Relaxed point defects in CuLa2O4 (Cmce)

Each is one defect in a periodic cell, named by the atoms that it adds and removes. Nearby atoms may have rearranged, and its site needn't be the most stable one. Unless it was free, the lattice is the bulk crystal's, which may come from another functional.

One interstitial O atom (Cu2La4O9), relaxed in r2SCAN with the lattice free:
15
Lattice="-2.9083 -6.1185 -0.0047 -11.6337 -12.2373 -0.0093 -11.6338 -12.2413 -5.4983" pbc="T T T"
La -20.333 -22.775 -5.438
La -17.476 -20.162 -5.43
O -10.34 -12.198 -4.224
O -13.079 -15.345 -4.129
O -16.157 -18.491 -4.035
La -14.567 -16.646 -2.834
La -11.608 -14.033 -2.825
Cu -8.726 -12.231 -2.687
O -17.878 -20.293 -2.598
O -8.272 -10.34 -2.567
O -10.061 -11.926 -1.462
O -15.877 -18.76 -1.307
O -11.18 -14.227 -0.198
O -3.336 -4.274 -0.168
Cu -11.634 -12.335 -0.078
